Relaxed point defects in Pt5S4 (P21/c)

Each is one defect in a periodic cell, named by the atoms that it adds and removes. Nearby atoms may have rearranged, and its site needn't be the most stable one. Unless it was free, the lattice is the bulk crystal's, which may come from another functional.

One Pt vacancy (Pt39S32), relaxed in r2SCAN:
71
Lattice="6.4366 -8.9674 -0.0088 0 -17.9347 0 -17.1575 17.9347 -10.4939" pbc="T T T"
Pt -15.11 -1.41 -10.482
Pt -12.874 1.458 -10.492
Pt -12.847 5.915 -10.476
Pt -14.975 11.961 -10.495
Pt -17.125 13.426 -10.486
S -11.58 -6.135 -9.095
S -11.6 -1.633 -9.07
S -11.565 2.818 -9.068
S -14.264 0.203 -8.995
S -14.214 4.674 -8.981
S -11.602 7.274 -9.037
S -14.146 9.144 -9.007
S -14.193 13.635 -8.981
Pt -9.675 -7.354 -8.6
Pt -9.675 -2.937 -8.637
Pt -9.632 1.512 -8.634
Pt -9.681 5.997 -8.606
Pt -6.433 -9.679 -7.13
Pt -6.428 -5.202 -7.138
Pt -6.426 -0.756 -7.128
Pt -6.433 3.769 -7.123
S -8.321 -6.567 -6.766
S -8.326 -2.06 -6.77
S -8.329 2.416 -6.763
S -8.331 6.901 -6.76
S -4.512 -12.852 -6.693
S -4.506 -8.378 -6.683
S -4.512 -3.905 -6.678
S -4.507 0.598 -6.7
Pt -3.222 -14.23 -5.266
Pt -5.361 -6.717 -5.258
Pt -7.507 -3.708 -5.259
Pt -3.221 -0.77 -5.255
Pt -7.498 0.773 -5.259
Pt -5.362 2.236 -5.254
Pt -5.359 -11.203 -5.248
Pt -3.223 -9.741 -5.244
Pt -7.5 -8.198 -5.248
Pt -3.214 -5.26 -5.243
Pt -5.36 -2.25 -5.245
Pt -7.498 5.263 -5.237
S -6.214 -9.565 -3.803
S -6.209 -5.063 -3.825
S -6.215 -0.589 -3.819
S -6.209 3.885 -3.81
S -2.39 -15.869 -3.743
S -2.392 -11.384 -3.74
S -2.395 -6.907 -3.733
S -2.4 -2.4 -3.736
Pt -4.288 -12.737 -3.38
Pt -4.295 -8.212 -3.375
Pt -4.293 -3.765 -3.365
Pt -4.288 0.711 -3.372
Pt -1.04 -14.964 -1.897
Pt -1.089 -10.479 -1.868
Pt -1.046 -6.031 -1.866
Pt -1.045 -1.614 -1.903
S 3.472 -22.603 -1.522
S 3.425 -18.112 -1.496
S 0.881 -16.241 -1.466
S 3.493 -13.641 -1.521
S 3.543 -9.17 -1.508
S 0.844 -11.785 -1.435
S 0.879 -7.334 -1.433
S 0.859 -2.832 -1.408
Pt 6.404 -22.393 -0.017
Pt 4.254 -20.929 -0.008
Pt 2.126 -14.883 -0.026
Pt 2.153 -10.426 -0.011
Pt 0 -8.967 0
Pt 4.389 -7.558 -0.021

One S vacancy (Pt40S31), relaxed in r2SCAN:
71
Lattice="6.4366 -8.9674 -0.0088 0 -17.9347 0 -17.1575 17.9347 -10.4939" pbc="T T T"
Pt -12.874 -3.001 -10.496
Pt -15.019 -1.437 -10.488
Pt -10.736 0.014 -10.502
Pt -12.874 1.5 -10.478
Pt -12.917 5.877 -10.46
Pt -15.039 7.491 -10.491
Pt -15.012 11.992 -10.491
S -11.63 -6.129 -9.073
S -11.605 -1.622 -9.063
S -11.563 2.898 -9.088
S -11.613 7.272 -9.048
S -14.208 9.152 -8.985
S -14.191 13.644 -8.981
S -14.241 0.26 -8.906
S -14.319 4.52 -8.913
Pt -9.752 -7.429 -8.634
Pt -9.707 -2.961 -8.64
Pt -9.668 1.546 -8.634
Pt -9.651 6.017 -8.634
Pt -6.285 -4.953 -7.298
Pt -6.429 -9.678 -7.079
Pt -6.387 -0.702 -7.12
Pt -6.428 3.781 -7.118
S -8.319 -2.043 -6.796
S -4.495 -12.871 -6.691
S -10.939 0.6 -6.696
S -8.318 2.423 -6.749
S -8.32 6.911 -6.747
S -10.881 9.606 -6.677
S -4.394 -3.897 -6.61
Pt -3.237 -14.214 -5.253
Pt -3.202 -9.743 -5.266
Pt -5.383 -6.712 -5.308
Pt -7.5 -3.704 -5.336
Pt -7.48 0.773 -5.252
Pt -5.338 -11.223 -5.242
Pt -3.186 -5.278 -5.203
Pt -5.332 -2.243 -5.238
Pt -3.202 -0.759 -5.243
Pt -5.353 2.264 -5.246
Pt -7.493 5.263 -5.234
Pt -7.463 -8.279 -5.077
S -6.241 -5.074 -3.875
S -2.411 -15.863 -3.845
S -6.149 -9.614 -3.804
S 0.202 -5.078 -3.808
S -6.215 -0.596 -3.821
S -2.386 -11.389 -3.748
S -2.383 -6.936 -3.723
S -2.394 -2.433 -3.711
Pt -4.291 -8.257 -3.389
Pt -4.308 -3.785 -3.366
Pt -4.302 0.723 -3.39
Pt -4.31 -12.726 -3.349
Pt -1.08 -14.989 -1.9
Pt -1.077 -10.483 -1.869
Pt -1.063 -6.019 -1.863
Pt -1.098 -1.562 -1.85
S 3.482 -22.599 -1.517
S 3.459 -18.09 -1.505
S 0.801 -16.33 -1.458
S 3.436 -13.672 -1.502
S 3.452 -9.161 -1.527
S 0.889 -2.823 -1.458
S 0.835 -11.807 -1.433
S 0.864 -7.316 -1.435
Pt 6.401 -22.425 -0.017
Pt 2.064 -14.982 -0.012
Pt 6.382 -9.027 -0.012
Pt 4.273 -7.513 -0.028
Pt 0.02 -4.469 -0.036
